Relaxed point defects in MnTi2N3 (P-3m1)

Each is one defect in a periodic cell, named by the atoms that it adds and removes. Nearby atoms may have rearranged, and its site needn't be the most stable one. Unless it was free, the lattice is the bulk crystal's, which may come from another functional.

One N vacancy (Mn24N71Ti48, net moment 0.4 μB), relaxed in r2SCAN:
143
Lattice="0 -10.3608 0.0086 8.9855 5.1804 -0.0043 0 -0.0122 14.7012" pbc="T T T"
N 1.462 -7.834 0.012
N 0 -5.18 0.004
N 3.007 -5.18 0.004
N 6.082 -5.18 0.004
N 7.524 -2.654 0.007
N 4.493 -2.59 0.002
N 2.904 0 0
N 5.978 0 0
N 4.493 2.59 -0.002
Mn 0 -8.641 1.246
Mn 1.498 -6.078 1.205
Mn 4.494 -6.075 1.209
Mn 0 -3.475 1.196
Mn 2.997 -3.479 1.206
Mn 6.005 -3.487 1.199
Mn 1.504 -0.895 1.23
Mn 4.492 -0.894 1.204
Mn 7.487 -0.897 1.201
Mn 2.98 1.694 1.195
Mn 5.988 1.702 1.201
Mn 7.481 4.286 1.226
N 0 -6.927 2.502
N 2.983 -6.931 2.517
N 1.499 -4.321 2.51
N 4.504 -4.34 2.509
N 7.507 -4.343 2.471
N 3.01 -1.751 2.514
N 6.002 -1.751 2.513
N 0 -1.724 2.473
N 1.478 0.837 2.467
N 4.481 0.84 2.505
N 7.487 0.86 2.506
N 5.975 3.429 2.51
Ti 1.501 -7.775 3.705
Ti 0 -5.182 3.692
Ti 2.994 -5.188 3.697
Ti 5.986 -5.187 3.7
Ti 1.499 -2.596 3.693
Ti 4.493 -2.598 3.694
Ti 7.484 -2.594 3.7
Ti 0 -0.003 3.694
Ti 2.999 -0.007 3.695
Ti 5.991 -0.007 3.693
Ti 4.493 2.583 3.69
Ti 7.486 2.585 3.689
N 0 -8.647 4.911
N 1.496 -6.055 4.907
N 4.493 -6.055 4.909
N 0 -3.463 4.905
N 2.996 -3.465 4.908
N 5.992 -3.467 4.908
N 1.496 -0.874 4.904
N 4.492 -0.875 4.905
N 7.489 -0.875 4.902
N 2.993 1.714 4.904
N 5.99 1.715 4.903
N 7.489 4.306 4.899
Ti 0 -6.921 6.121
Ti 2.993 -6.92 6.122
Ti 1.497 -4.329 6.116
Ti 4.495 -4.329 6.12
Ti 7.49 -4.332 6.122
Ti 0 -1.739 6.117
Ti 2.995 -1.739 6.119
Ti 5.992 -1.74 6.117
Ti 1.496 0.849 6.117
Ti 4.49 0.852 6.115
Ti 7.489 0.851 6.111
Ti 5.99 3.442 6.114
N 4.493 2.584 7.348
N 7.488 2.583 7.348
N 1.497 -7.776 7.358
N 0 -5.187 7.355
N 2.995 -5.187 7.355
N 5.99 -5.187 7.355
N 1.497 -2.597 7.352
N 4.493 -2.596 7.353
N 7.488 -2.595 7.353
N 0 -0.006 7.351
N 2.995 -0.006 7.351
N 5.991 -0.006 7.351
Ti 0 -8.634 8.593
Ti 2.995 -8.634 8.591
Ti 1.497 -6.044 8.594
Ti 4.495 -6.044 8.59
Ti 7.49 -6.041 8.588
Ti 0 -3.452 8.589
Ti 2.993 -3.453 8.588
Ti 5.99 -3.454 8.587
Ti 1.496 -0.861 8.584
Ti 4.49 -0.864 8.586
Ti 7.489 -0.864 8.59
Ti 5.992 1.728 8.584
N 1.496 -9.499 9.806
N 0 -6.91 9.805
N 2.996 -6.908 9.802
N 5.992 -6.906 9.802
N 1.496 -4.318 9.803
N 4.493 -4.318 9.801
N 7.489 -4.318 9.802
N 0 -1.726 9.799
N 2.993 -1.726 9.797
N 5.99 -1.728 9.798
N 4.492 0.863 9.796
N 7.489 0.862 9.799
Ti 1.499 -7.777 11.016
Ti 4.493 -7.775 11.016
Ti 0 -5.191 11.017
Ti 2.994 -5.185 11.013
Ti 5.986 -5.186 11.01
Ti 1.501 -2.598 11.005
Ti 4.493 -2.595 11.011
Ti 7.486 -2.597 11.012
Ti 0 -0.009 11.008
Ti 2.999 -0.006 11.006
Ti 5.991 -0.005 11.009
Ti 7.484 2.582 11.001
N 0 -8.649 12.236
N 3.01 -8.622 12.196
N 1.499 -6.053 12.2
N 4.504 -6.033 12.201
N 7.507 -6.03 12.239
N 0 -3.446 12.208
N 2.983 -3.442 12.193
N 5.975 -3.441 12.191
N 4.481 -0.853 12.196
N 7.487 -0.872 12.196
N 1.478 -0.849 12.234
N 6.002 1.739 12.188
Mn 1.504 -9.478 13.48
Mn 0 -6.898 13.514
Mn 2.997 -6.894 13.504
Mn 6.005 -6.886 13.511
Mn 1.498 -4.295 13.505
Mn 4.494 -4.298 13.501
Mn 7.481 -4.298 13.476
Mn 0 -1.732 13.464
Mn 2.98 -1.706 13.507
Mn 5.988 -1.714 13.5
Mn 4.492 0.882 13.497
Mn 7.487 0.885 13.5
N 1.462 -2.539 14.698
N 7.524 2.642 14.694
